Relaxed structures from a DFT study of N on O's site at the threading screw (c-type) dislocation in ZnO (P63mc)

They can include metastable forms and reference structures, such as a clean host or a free molecule. Learned potentials proposed many of the starting structures, and made any amorphous part.

The defect in the dipole's cell (NO335Zn336, charge +1), relaxed in r2SCAN:
672
Lattice="17.7143 -19.567 2.6031 20.9673 19.567 -2.603 0 0 10.4225" pbc="T T T"
O 27.645 12.12 -1.49
O 18.027 12.128 -1.383
O 16.408 14.912 -1.354
O 21.222 12.135 -1.258
O 24.439 12.132 -1.295
Zn 14.75 10.249 -1.06
O 19.594 14.971 -1.133
O 22.824 14.955 -1.09
Zn 16.391 7.487 -0.859
Zn 27.695 10.242 -0.914
Zn 26.077 7.445 -0.782
Zn 17.995 10.251 -0.787
Zn 16.361 13.009 -0.835
O 21.186 17.765 -0.808
Zn 19.605 7.447 -0.674
Zn 21.222 10.25 -0.676
Zn 24.46 10.249 -0.717
Zn 26.085 13.042 -0.703
Zn 24.468 4.648 -0.551
Zn 17.986 4.657 -0.589
Zn 22.844 7.448 -0.649
Zn 22.839 13.046 -0.588
Zn 19.598 13.057 -0.631
Zn 21.224 4.659 -0.49
Zn 17.943 15.839 -0.502
Zn 21.208 15.834 -0.382
Zn 19.617 1.881 -0.247
Zn 22.849 1.876 -0.235
O 35.633 1.867 -0.233
O 5.128 4.657 -0.109
Zn 1.876 0.896 0.111
Zn 5.113 0.889 0.099
O 8.304 4.781 0.083
Zn 14.592 -0.889 0.174
Zn 8.312 0.848 0.188
Zn 37.317 0.887 0.174
O 9.766 2.13 0.17
Zn 27.574 -0.86 0.259
O 32.354 1.845 0.26
O 34.066 4.655 0.256
Zn 34.09 0.814 0.36
O 9.996 7.475 0.415
Zn 16.343 -3.664 0.509
Zn 6.731 3.668 0.499
Zn 26.043 -3.674 0.551
O 11.649 4.656 0.599
O 11.601 10.291 0.568
O 30.944 -4.651 0.717
O 30.832 4.633 0.717
Zn 11.538 1.544 0.75
O 13.216 7.483 0.784
Zn 13.126 -3.588 0.85
Zn 30.734 -1.387 0.899
Zn 9.83 3.928 0.922
Zn 8.287 6.587 0.852
O 29.247 7.437 0.918
O 14.807 10.305 0.922
Zn 27.606 -6.557 0.951
Zn 29.144 -3.897 1.039
Zn 32.542 3.706 1.015
O 8.274 -4.616 1.088
O 29.299 1.772 1.142
O 13.445 1.998 1.075
O 14.836 4.705 1.131
O 16.425 7.485 1.121
O 27.632 10.236 1.066
O 16.388 13.15 1.14
Zn 11.563 -6.497 1.24
O 9.951 -1.714 1.199
O 27.641 4.616 1.182
Zn 11.541 6.535 1.214
O 26.033 7.432 1.197
O 18.013 10.302 1.19
Zn 30.85 -6.526 1.342
O 32.566 -1.963 1.29
O 19.611 7.448 1.305
O 22.827 7.441 1.331
O 21.217 10.273 1.303
O 24.428 10.267 1.263
O 19.606 13.112 1.346
O 26.033 13.086 1.279
Zn 9.949 -9.322 1.384
O 5.089 -4.617 1.407
Zn 31.051 1.034 1.445
O 17.995 4.617 1.392
O 24.443 4.61 1.431
Zn 30.919 6.502 1.359
Zn 13.138 9.353 1.386
O 22.818 13.087 1.39
Zn 9.968 -3.69 1.505
O 21.217 4.619 1.491
Zn 29.302 9.311 1.54
O 17.977 15.936 1.473
Zn 8.346 -6.512 1.613
O 6.7 -1.813 1.581
O 26.096 1.797 1.626
Zn 29.322 3.708 1.597
Zn 13.149 3.832 1.649
Zn 14.754 6.594 1.65
Zn 14.724 12.166 1.56
O 21.199 15.897 1.596
O 16.357 1.772 1.654
O 19.599 1.806 1.736
O 22.851 1.805 1.748
Zn 27.692 6.518 1.716
Zn 16.359 9.363 1.706
Zn 27.66 12.078 1.749
Zn 32.419 -3.843 1.787
O 3.477 -1.81 1.75
O 35.62 -1.768 1.765
Zn 26.059 9.307 1.803
Zn 17.954 12.16 1.846
Zn 16.281 14.997 1.845
Zn 17.969 6.525 1.897
Zn 24.45 6.516 1.946
Zn 19.586 9.331 1.89
Zn 22.827 9.323 1.926
Zn 24.444 12.12 1.937
Zn 6.752 -3.744 2.004
Zn 16.335 3.725 1.986
Zn 26.084 3.728 2.041
Zn 21.209 6.526 2.002
Zn 21.198 12.127 1.972
O 17.927 -0.994 2.072
O 21.206 -0.981 2.063
O 24.477 -0.987 2.1
O 1.866 0.976 2.094
O 5.13 0.981 2.088
Zn 19.556 14.933 2.1
Zn 22.817 14.911 2.14
Zn 3.496 -3.737 2.18
O 14.561 -1.051 2.209
O 27.703 -0.985 2.241
O 8.356 1.012 2.19
O 37.283 0.981 2.155
Zn 19.583 3.734 2.168
Zn 22.833 3.731 2.182
Zn 8.253 -0.925 2.274
Zn 11.052 -0.638 2.258
Zn 27.726 0.95 2.262
Zn 14.636 0.957 2.275
O 33.992 0.987 2.346
O 19.588 -14.917 2.447
O 19.58 -3.755 2.353
O 22.841 -3.751 2.377
Zn 5.112 -0.96 2.445
Zn 17.965 0.946 2.442
Zn 21.173 17.695 2.408
O 21.21 -6.527 2.546
O 16.322 -3.757 2.488
O 26.102 -3.734 2.539
Zn 1.863 -0.956 2.504
Zn 33.889 -1.022 2.463
Zn 37.268 -0.965 2.526
Zn 21.218 0.949 2.474
Zn 24.48 0.952 2.455
O 6.754 3.757 2.49
O 16.327 -14.922 2.558
O 17.967 -12.134 2.636
O 21.214 -12.118 2.6
O 19.591 -9.327 2.634
O 17.967 -6.533 2.6
O 24.467 -6.523 2.649
O 24.432 -12.065 2.718
O 22.827 -9.302 2.666
O 11.546 1.121 2.695
O 14.726 -12.12 2.828
O 16.354 -9.343 2.753
O 14.724 -6.578 2.809
O 13.076 -3.802 2.839
Zn 16.293 -1.809 2.838
Zn 19.569 -1.83 2.784
Zn 22.83 -1.826 2.805
Zn 3.501 1.825 2.813
O 8.353 6.575 2.829
O 26.087 -9.3 2.86
O 27.706 -6.482 2.929
Zn 26.073 -1.802 2.946
N 30.995 -0.498 2.919
Zn 6.72 1.826 2.912
O 9.954 3.854 2.874
Zn 17.986 -15.886 3.033
Zn 21.216 -15.888 2.998
O 13.104 -9.327 3.021
O 29.335 -3.658 2.978
Zn 35.697 1.788 2.985
O 32.448 3.714 2.999
O 9.996 9.332 3.015
O 11.483 -12.129 3.147
Zn 17.975 -4.623 3.108
Zn 21.204 -4.622 3.05
Zn 24.442 -4.615 3.139
Zn 5.107 4.637 3.11
Zn 14.77 -15.908 3.228
Zn 19.606 -13.083 3.187
Zn 22.822 -13.076 3.228
Zn 19.601 -7.442 3.219
Zn 22.818 -7.421 3.248
O 11.489 -6.514 3.221
Zn 29.326 -1.683 3.246
Zn 9.82 1.924 3.216
O 11.604 6.504 3.196
Zn 16.382 -13.085 3.301
Zn 18 -10.274 3.3
Zn 21.212 -10.258 3.26
Zn 16.395 -7.46 3.344
O 30.923 -6.43 3.327
Zn 14.775 -4.675 3.307
O 30.853 6.465 3.343
Zn 24.417 -10.214 3.38
O 9.885 -9.321 3.364
Zn 26.039 -7.418 3.438
Zn 13.191 -1.937 3.399
Zn 8.258 4.689 3.387
O 13.208 9.306 3.365
Zn 14.777 -10.255 3.492
Zn 27.642 -4.579 3.456
O 9.76 -3.842 3.475
O 30.787 0.94 3.517
Zn 32.626 1.837 3.487
Zn 34.151 4.64 3.45
O 29.248 9.287 3.522
O 14.814 12.13 3.536
Zn 13.169 -13.056 3.565
Zn 27.649 -10.224 3.64
Zn 13.167 -7.451 3.643
O 8.247 -6.554 3.594
O 13.146 3.591 3.618
O 29.228 3.656 3.592
O 14.791 6.467 3.624
Zn 9.929 7.46 3.632
O 27.64 6.477 3.697
O 16.408 9.299 3.682
O 27.628 12.095 3.729
Zn 11.557 -10.262 3.801
Zn 29.251 -7.402 3.76
Zn 11.541 -4.623 3.81
O 32.46 -3.5 3.754
O 26.031 9.292 3.782
Zn 11.543 10.276 3.8
O 18.012 12.133 3.822
O 16.413 14.977 3.819
Zn 11.479 4.648 3.852
Zn 30.929 4.604 3.947
O 18.002 6.47 3.876
O 24.433 6.466 3.926
O 19.616 9.3 3.868
O 22.829 9.3 3.905
O 24.437 12.131 3.917
Zn 9.949 -7.458 4.01
Zn 30.798 -4.575 3.974
O 6.67 -3.652 3.995
O 11.34 -1.385 3.963
O 16.376 3.648 3.964
O 26.046 3.63 4.026
O 21.219 6.482 3.979
Zn 13.125 7.451 4.03
O 21.221 12.129 3.953
O 19.598 3.677 4.145
Zn 29.309 7.428 4.141
O 19.603 14.958 4.084
O 22.833 14.952 4.121
O 3.453 -3.676 4.16
O 22.823 3.671 4.161
Zn 14.748 10.259 4.151
Zn 9.549 -2.144 4.344
O 8.168 -0.795 4.255
O 14.623 0.839 4.276
O 27.592 0.757 4.283
Zn 12.789 1.731 4.333
Zn 29.14 1.872 4.325
Zn 14.693 4.616 4.323
Zn 16.351 7.441 4.347
Zn 27.686 10.218 4.306
Zn 16.353 13.07 4.337
Zn 8.267 -4.765 4.37
O 5.044 -0.881 4.425
O 17.946 0.889 4.42
O 24.434 0.873 4.436
Zn 27.683 4.653 4.399
Zn 26.068 7.438 4.429
Zn 17.975 10.25 4.412
O 21.21 17.761 4.393
Zn 32.062 -1.645 4.514
O 1.827 -0.892 4.484
O 37.253 -0.884 4.505
O 33.944 -0.826 4.456
O 21.202 0.893 4.453
Zn 19.586 7.442 4.531
Zn 21.213 10.243 4.534
Zn 24.454 10.248 4.493
Zn 26.08 13.048 4.509
Zn 5.093 -4.656 4.632
Zn 17.943 4.642 4.623
Zn 22.835 7.442 4.562
Zn 19.591 13.044 4.576
Zn 22.836 13.043 4.622
Zn 24.46 4.637 4.66
Zn 21.205 4.654 4.718
Zn 17.958 15.828 4.71
O 16.354 -1.878 4.828
O 19.604 -1.875 4.766
O 22.874 -1.875 4.788
O 3.507 1.872 4.795
Zn 16.25 1.856 4.783
Zn 21.216 15.831 4.822
Zn 6.666 -1.873 4.902
O 26.18 -1.87 4.936
Zn 35.576 -1.851 4.916
Zn 26.075 1.842 4.889
O 6.807 1.862 4.897
O 17.964 -15.82 5.013
O 21.218 -15.818 4.979
O 21.229 -4.647 5.031
Zn 3.455 -1.881 4.985
Zn 19.564 1.874 4.954
Zn 22.824 1.87 4.972
O 35.632 1.868 4.975
O 17.968 -4.651 5.089
O 24.504 -4.643 5.124
O 10.132 1.885 5.147
O 5.151 4.645 5.094
O 14.714 -15.84 5.206
O 19.599 -13.039 5.166
O 22.842 -13.024 5.209
O 21.223 -10.234 5.24
O 19.6 -7.443 5.199
O 22.853 -7.426 5.228
O 29.609 -1.807 5.225
O 16.346 -13.046 5.28
O 17.985 -10.261 5.279
O 16.379 -7.491 5.322
O 14.788 -4.775 5.288
Zn 17.984 -0.891 5.292
Zn 21.23 -0.902 5.288
Zn 24.497 -0.9 5.325
Zn 1.881 0.898 5.322
Zn 5.144 0.891 5.315
Zn 17.97 -17.744 5.449
O 24.465 -10.209 5.357
O 26.114 -7.422 5.416
O 27.795 -4.605 5.429
O 13.324 -2.124 5.374
Zn 27.858 -0.949 5.421
Zn 14.782 -0.847 5.39
Zn 8.485 0.886 5.394
Zn 37.31 0.886 5.385
O 32.483 2.029 5.444
O 8.407 4.656 5.357
O 34.108 4.72 5.431
O 13.11 -13.041 5.543
O 14.728 -10.248 5.471
O 13.097 -7.465 5.627
Zn 19.603 -3.678 5.585
Zn 22.845 -3.683 5.602
Zn 34.083 0.829 5.569
O 10.006 7.452 5.612
Zn 19.603 -14.941 5.678
O 29.347 -7.435 5.738
Zn 16.366 -3.665 5.699
Zn 6.746 3.663 5.729
Zn 16.38 -14.947 5.789
Zn 21.211 -12.114 5.831
O 11.493 -10.275 5.783
Zn 17.995 -6.482 5.826
Zn 21.215 -6.477 5.778
O 11.441 -4.648 5.808
Zn 26.085 -3.674 5.775
O 11.634 4.647 5.825
O 11.599 10.256 5.779
Zn 17.999 -12.137 5.869
Zn 19.605 -9.299 5.865
Zn 22.816 -9.28 5.902
Zn 24.448 -6.473 5.883
O 30.983 -4.617 5.945
O 30.815 4.618 5.945
Zn 24.407 -12.083 5.962
Zn 16.402 -9.337 5.989
O 9.875 -7.471 5.994
Zn 11.55 -1.538 5.955
Zn 8.335 6.498 6.046
O 13.203 7.449 6.007
Zn 14.785 -12.123 6.054
Zn 26.049 -9.282 6.086
Zn 14.81 -6.578 6.06
Zn 27.68 -6.454 6.135
Zn 13.262 -3.92 6.126
Zn 9.959 3.59 6.065
O 29.239 7.455 6.123
O 14.808 10.261 6.13
Zn 29.326 -3.529 6.151
Zn 13.163 -9.329 6.25
O 8.252 -4.698 6.346
O 9.641 -1.994 6.288
Zn 30.893 1.653 6.325
O 29.037 1.939 6.309
Zn 32.617 3.862 6.283
O 14.811 4.617 6.296
O 16.409 7.445 6.324
O 27.647 10.278 6.286
O 16.441 13.031 6.318
Zn 11.56 -12.141 6.381
Zn 11.551 -6.524 6.423
O 13.136 1.716 6.404
O 27.582 4.684 6.382
Zn 11.525 6.5 6.45
O 26.019 7.468 6.408
O 18.025 10.248 6.39
O 19.616 7.434 6.512
O 22.829 7.442 6.542
O 21.226 10.266 6.514
O 24.432 10.281 6.472
O 26.052 13.102 6.489
Zn 9.951 -9.338 6.593
Zn 30.856 -6.474 6.574
O 5.09 -4.61 6.613
O 32.456 -1.663 6.588
O 17.993 4.618 6.607
O 24.438 4.611 6.641
Zn 30.909 6.519 6.558
Zn 13.138 9.322 6.594
O 19.626 13.088 6.557
O 22.834 13.089 6.601
Zn 13.118 3.693 6.713
O 21.219 4.617 6.699
O 18.019 15.911 6.699
O 16.383 1.813 6.781
Zn 14.741 6.513 6.823
Zn 29.308 9.329 6.753
Zn 14.746 12.12 6.755
O 21.233 15.893 6.802
Zn 8.334 -6.587 6.862
Zn 9.941 -3.825 6.861
Zn 32.446 -3.661 6.857
O 6.73 -1.77 6.875
O 35.696 -1.793 6.915
O 19.601 1.81 6.937
O 26.084 1.768 6.877
Zn 29.235 3.831 6.891
Zn 27.673 6.57 6.941
Zn 16.361 9.322 6.906
O 3.489 -1.805 6.968
O 22.845 1.803 6.956
Zn 26.07 9.342 7.016
Zn 17.969 6.525 7.105
Zn 19.604 9.31 7.101
Zn 22.841 9.322 7.135
Zn 18.002 12.088 7.059
Zn 24.468 12.133 7.147
Zn 16.42 14.812 7.089
Zn 6.752 -3.723 7.205
Zn 16.333 3.743 7.207
Zn 26.074 3.714 7.246
Zn 21.215 6.521 7.211
Zn 24.454 6.518 7.154
Zn 21.225 12.117 7.184
O 17.963 -0.984 7.281
O 21.23 -0.981 7.272
O 24.508 -0.997 7.31
O 1.879 0.979 7.306
O 5.157 0.993 7.3
Zn 19.611 14.905 7.309
O 17.945 -17.695 7.432
Zn 3.501 -3.734 7.396
O 14.737 -1.013 7.392
O 8.522 1.049 7.43
O 37.288 0.982 7.371
Zn 19.585 3.735 7.371
Zn 22.832 3.728 7.392
Zn 22.853 14.912 7.35
O 27.876 -1.091 7.462
Zn 8.455 -0.958 7.495
Zn 12.03 0.645 7.463
Zn 14.831 0.925 7.478
Zn 27.719 0.885 7.496
O 19.597 -3.752 7.566
O 22.853 -3.759 7.583
Zn 34.144 -0.941 7.649
Zn 31.331 -0.617 7.636
Zn 17.972 0.957 7.638
O 34.014 1.024 7.562
Zn 21.248 17.683 7.632
O 19.598 -14.921 7.659
O 16.341 -3.757 7.691
Zn 1.877 -0.953 7.717
Zn 37.316 -0.962 7.732
Zn 5.125 -0.947 7.67
Zn 21.213 0.949 7.682
Zn 24.457 0.94 7.674
O 6.766 3.755 7.709
O 16.339 -14.918 7.77
O 17.976 -12.134 7.848
O 21.226 -12.128 7.811
O 19.598 -9.332 7.845
O 17.975 -6.537 7.807
O 21.218 -6.535 7.757
O 26.107 -3.769 7.752
O 24.467 -12.119 7.938
O 22.838 -9.324 7.88
O 24.465 -6.535 7.861
O 11.546 -1.119 7.897
O 14.745 -12.096 8.033
O 16.364 -9.337 7.966
O 14.744 -6.569 8.037
Zn 19.597 -1.827 7.999
Zn 22.85 -1.835 8.009
Zn 3.521 1.831 8.018
O 8.363 6.574 8.022
O 26.083 -9.332 8.063
O 27.703 -6.556 8.111
O 13.139 -3.852 8.079
O 29.352 -3.779 8.142
Zn 16.375 -1.825 8.112
Zn 26.116 -1.828 8.094
Zn 6.794 1.808 8.062
O 10.011 3.8 8.054
Zn 17.993 -15.887 8.244
Zn 21.229 -15.888 8.208
O 13.105 -9.321 8.23
O 30.849 1.15 8.192
Zn 35.719 1.822 8.204
O 32.492 3.77 8.249
O 9.982 9.319 8.227
Zn 17.995 -4.629 8.309
Zn 21.218 -4.629 8.261
Zn 5.119 4.625 8.332
Zn 14.774 -15.899 8.421
Zn 19.613 -13.086 8.399
Zn 22.831 -13.09 8.442
O 11.484 -12.12 8.363
Zn 19.607 -7.447 8.43
O 11.489 -6.498 8.407
Zn 24.443 -4.628 8.362
Zn 13.272 -1.92 8.417
O 11.599 6.512 8.432
Zn 16.387 -13.081 8.511
Zn 18.006 -10.276 8.515
Zn 21.216 -10.267 8.472
Zn 22.821 -7.439 8.459
Zn 8.315 4.676 8.525
O 30.851 6.485 8.537
Zn 24.427 -10.258 8.585
O 9.887 -9.298 8.574
Zn 16.413 -7.463 8.57
Zn 26.032 -7.45 8.636
O 30.924 -6.499 8.555
Zn 14.838 -4.68 8.593
Zn 27.651 -4.662 8.604
Zn 9.894 1.937 8.616
O 13.206 9.315 8.576
Zn 14.784 -10.239 8.706
Zn 29.213 -1.938 8.721
Zn 32.607 1.875 8.699
O 13.322 3.838 8.684
Zn 34.197 4.669 8.705
O 29.25 9.294 8.732
O 14.819 12.118 8.74
Zn 13.193 -13.011 8.783
Zn 27.644 -10.253 8.847
Zn 13.167 -7.443 8.844
O 8.3 -6.461 8.837
O 32.632 -3.809 8.827
O 9.946 -3.585 8.83
O 14.839 6.551 8.804
O 29.246 3.644 8.857
O 27.649 6.475 8.919
Zn 9.922 7.45 8.854
O 16.425 9.33 8.887
Zn 11.555 -10.249 9.015
Zn 29.244 -7.439 8.977
Zn 11.545 4.625 9.023
O 26.041 9.3 8.994
Zn 11.531 10.251 9.01
Zn 11.614 -4.638 9.061
Zn 30.859 -4.625 9.145
O 18.019 6.482 9.088
O 24.441 6.474 9.134
O 19.628 9.301 9.082
O 22.834 9.305 9.115
Zn 9.968 -7.438 9.242
O 6.712 -3.646 9.184
O 11.74 1.375 9.177
O 16.411 3.651 9.198
O 26.052 3.651 9.227
Zn 30.937 4.632 9.159
O 21.231 6.484 9.19
Zn 13.138 7.456 9.223
O 31.044 -1.333 9.335
O 3.489 -3.675 9.375
O 19.624 3.676 9.352
O 22.837 3.674 9.372
Zn 29.314 7.438 9.361
Zn 8.399 -4.608 9.537
Zn 10.315 -1.725 9.55
O 8.471 -0.839 9.496
O 14.908 0.792 9.459
O 27.694 0.799 9.503
Zn 29.395 1.792 9.537
Zn 6.738 -7.43 9.559
O 5.143 -0.89 9.647
O 34.196 -0.831 9.633
O 18.029 0.878 9.618
Zn 13.53 2.142 9.553
Zn 27.7 4.644 9.625
Zn 14.816 4.764 9.578
O 1.887 -0.896 9.697
O 37.343 -0.885 9.713
O 21.235 0.889 9.662
O 24.462 0.881 9.654
Zn 5.147 -4.638 9.845
Zn 32.786 -2.155 9.773
Zn 6.843 -1.854 10.005
O 19.562 -1.876 9.981
O 22.819 -1.884 9.991
O 3.492 1.876 10
O 16.268 -1.865 10.097
O 26.046 -1.896 10.077
O 6.738 1.879 10.052
Zn 16.412 1.872 10.102
Zn 26.115 1.864 10.057
O 17.97 -15.817 10.224
O 21.225 -15.813 10.188
O 21.2 -4.651 10.242
Zn 3.53 -1.876 10.189
Zn 35.752 -1.902 10.216
O 24.457 -4.656 10.342
O 17.934 -4.646 10.293
O 12.94 -1.888 10.348
O 14.723 -15.817 10.404
O 19.594 -13.034 10.378
O 22.836 -13.036 10.421
O 19.578 -7.44 10.41
O 22.828 -7.436 10.437
O 16.347 -13.035 10.491
O 17.968 -10.244 10.493
O 21.209 -10.238 10.45
O 16.336 -7.446 10.546
Zn 17.934 -0.893 10.51
Zn 21.19 -0.902 10.502
Zn 24.418 -0.897 10.536
O 24.443 -10.233 10.562
O 26.057 -7.479 10.617
O 27.647 -4.755 10.586
O 14.677 -4.656 10.563
Zn 17.982 -17.74 10.657
O 14.724 -10.234 10.684
O 29.063 -2.109 10.687
O 13.119 -13.025 10.76
O 13.081 -7.453 10.824
Zn 19.577 -3.68 10.795
Zn 22.813 -3.684 10.818
Zn 19.61 -14.937 10.889
Zn 16.392 -14.935 10.998
Zn 21.211 -12.118 11.043
O 11.492 -10.262 10.994
O 29.313 -7.456 10.961
Zn 17.979 -6.474 11.045
Zn 21.198 -6.48 10.99
O 11.449 -4.647 11.035
Zn 17.998 -12.123 11.08
Zn 19.597 -9.296 11.078
Zn 22.807 -9.289 11.11
Zn 24.423 -6.485 11.09
Zn 24.41 -12.107 11.162
Zn 16.386 -9.302 11.2
O 9.884 -7.452 11.219
Zn 14.794 -12.104 11.273
Zn 26.021 -9.325 11.301
Zn 14.754 -6.495 11.256
Zn 13.16 -9.309 11.462
Zn 11.559 -12.128 11.589
O 17.947 -17.692 12.64
